Relaxed structures: R-3 ZnSnF6(11-20) on P42/mnm TiO2(100)

1 cell of ZnSnF6(11-20) on 3 of TiO2(100), with [1-10-1] along [01-1]; the film is strained by +2.5% and −1.6% in the plane and +0.7% along its normal. The learned potential PET-MAD placed the film on the substrate, for up to three pairs of terminations. DFT then relaxed up to 6 Å on each side of the interface, with the rest of the substrate held and the rest of the film rigid, and the same atoms of each slab alone.

The interface (48 F, 48 O, 8 Sn, 24 Ti and 8 Zn atoms), relaxed in r2SCAN+rVV10:
136
Lattice="2.9574 4.5875 0 -5.9148 4.5875 0 0 0 53.76" pbc="T T F"
O -0.002 1.715 7.389
O -2.959 6.302 7.389
O -0.002 6.302 7.389
Ti -1.482 2.211 8.364
Ti -4.44 6.798 8.364
Ti -1.482 6.798 8.364
O -2.955 3.413 9.146
O 0.003 3.413 9.146
O -2.955 8 9.146
O -4.435 5.592 9.732
O -1.478 5.592 9.732
O 1.48 5.592 9.732
Ti -2.967 4.555 10.606
Ti -0.01 4.555 10.606
Ti -2.967 9.142 10.606
O -4.437 3.74 11.501
O -1.479 3.74 11.501
O 1.478 3.74 11.501
O 0 1.45 12.015
O -2.957 6.037 12.015
O 0.001 6.037 12.015
Ti -1.479 2.294 12.919
Ti 1.479 2.294 12.919
Ti -1.479 6.881 12.919
O -2.957 3.192 13.817
O 0 3.192 13.817
O -2.957 7.779 13.817
O -4.436 5.485 14.315
O -1.479 5.485 14.315
O 1.479 5.485 14.315
Ti 0 0 15.213
Ti -2.957 4.587 15.213
Ti 0 4.588 15.213
O -4.436 3.689 16.111
O -1.479 3.689 16.111
O 1.479 3.689 16.111
O 0 1.396 16.609
O -2.957 5.983 16.609
O 0 5.983 16.609
Ti -1.479 2.294 17.507
Ti 1.479 2.294 17.507
Ti -1.479 6.881 17.507
O -2.957 3.192 18.405
O 0 3.192 18.405
O -2.957 7.779 18.405
O -4.436 5.485 18.903
O -1.479 5.485 18.903
O 1.479 5.485 18.903
Ti 0 0 19.8
Ti -2.957 4.587 19.8
Ti 0 4.588 19.8
O -4.434 3.701 20.687
O -1.482 3.708 20.698
O 1.48 3.715 20.697
O 0.012 1.416 21.223
O -2.973 6.003 21.208
O 0.005 6.001 21.198
Ti -1.495 6.844 22.039
Ti -1.444 2.273 22.102
Ti 1.472 2.32 22.169
O -2.959 3.233 22.959
O -0.01 3.262 22.987
O -2.945 7.856 22.957
O -1.487 5.58 23.5
O 1.47 5.586 23.543
O -4.422 5.6 23.558
Ti -0.028 4.706 24.338
Ti -2.975 4.421 24.359
Ti -2.879 9.102 24.401
O -4.452 3.729 25.218
O 1.498 3.714 25.281
O -1.49 3.818 25.284
F 0.075 1.351 25.912
F -0.047 5.813 25.901
F -3.005 5.889 26.056
Sn 1.449 2.484 26.831
Zn -1.374 4.718 27.037
F 0.047 3.512 27.776
F -3.072 8.085 27.806
F -2.814 3.602 27.867
F -4.538 5.819 28.357
F -1.334 5.927 28.567
F -1.496 1.278 28.732
Zn 0.044 0.132 29.391
Sn -2.912 2.451 29.453
F -4.364 3.594 30.147
F -1.542 3.571 30.327
F 1.649 3.576 30.352
F 0.201 1.311 31.022
F -0.065 5.895 31.051
F -2.929 5.885 31.247
Sn 1.531 2.433 31.953
Zn -1.426 4.726 31.953
F 0.08 3.575 32.675
F -3.02 8.149 32.837
F -2.801 3.575 32.857
F -4.485 5.876 33.564
F -1.314 5.897 33.583
F -1.448 1.298 33.75
Zn 0.053 0.139 34.469
Sn -2.905 2.433 34.47
F -4.356 3.575 35.191
F -1.542 3.562 35.354
F 1.636 3.575 35.373
F 0.165 1.309 36.1
F -0.048 5.876 36.081
F -2.927 5.886 36.266
Sn 1.531 2.433 36.986
Zn -1.426 4.726 36.986
F 0.08 3.575 37.708
F -2.801 3.575 37.89
F -3.02 8.149 37.87
F -4.485 5.876 38.597
F -1.314 5.897 38.617
F -1.448 1.298 38.783
Zn 0.053 0.139 39.503
Sn -2.905 2.433 39.503
F -4.356 3.575 40.225
F 1.619 3.548 40.331
F -1.579 3.549 40.457
F -0.088 5.842 41.086
F 0.171 1.26 41.183
F -2.94 5.834 41.333
Sn 1.548 2.444 41.956
Zn -1.433 4.715 42.133
F 0.136 3.578 42.718
F -2.974 8.182 42.769
F -2.726 3.504 43.064
F -1.205 5.965 43.665
F -4.408 6.058 43.693
F -1.406 1.105 44.179
Zn -5.712 4.754 44.327
Sn -2.888 2.443 44.78
F -4.5 3.67 45.254
F -1.516 3.573 45.463
F -0.276 6.012 46.341

The strained slab of R-3 ZnSnF6(11-20) alone (48 F, 8 Sn and 8 Zn atoms), relaxed in r2SCAN+rVV10:
64
Lattice="2.9574 4.5875 0 -5.9148 4.5875 0 0 0 34.56" pbc="T T F"
F 1.844 3.419 6.681
F 0.137 1.281 7.593
F -2.798 5.771 7.779
Sn 1.518 2.413 8.248
Zn -1.571 4.695 8.695
F 0.048 3.766 8.828
F -2.865 3.393 9.341
F -3.116 8.07 9.348
F -4.549 5.949 9.968
F -1.343 5.853 10.247
F -1.502 1.285 10.311
Zn 0.067 0.143 10.872
Sn -2.916 2.413 11.068
F -4.336 3.615 11.683
F -1.539 3.593 11.84
F 1.682 3.602 11.931
F 0.217 1.309 12.563
F -0.027 5.901 12.687
F -2.906 5.889 12.813
Sn 1.534 2.427 13.509
Zn -1.423 4.721 13.509
F 0.083 3.569 14.231
F -2.798 3.57 14.413
F -3.017 8.143 14.393
F -4.482 5.871 15.12
F -1.311 5.891 15.139
F -1.445 1.293 15.306
Zn 0.056 0.133 16.026
Sn -2.902 2.427 16.026
F -4.353 3.569 16.747
F -1.539 3.556 16.91
F 1.639 3.57 16.93
F -0.046 5.871 17.637
F 0.168 1.304 17.656
F -2.924 5.88 17.822
Sn 1.534 2.427 18.542
Zn -1.423 4.721 18.542
F 0.083 3.569 19.264
F -2.798 3.57 19.446
F -3.017 8.143 19.426
F -4.482 5.871 20.154
F -1.311 5.891 20.173
F -1.445 1.293 20.339
Zn 0.056 0.133 21.059
Sn -2.902 2.427 21.059
F -4.353 3.569 21.781
F 1.622 3.542 21.888
F -1.576 3.544 22.013
F -0.085 5.836 22.642
F 0.174 1.254 22.739
F -2.937 5.828 22.889
Sn 1.551 2.439 23.512
Zn -1.43 4.709 23.69
F 0.139 3.572 24.274
F -2.971 8.177 24.325
F -2.723 3.499 24.62
F -1.202 5.959 25.221
F -4.405 6.053 25.25
F -1.403 1.099 25.735
Zn -5.709 4.748 25.883
Sn -2.885 2.437 26.336
F -4.497 3.665 26.81
F -1.513 3.568 27.019
F -0.273 6.006 27.897
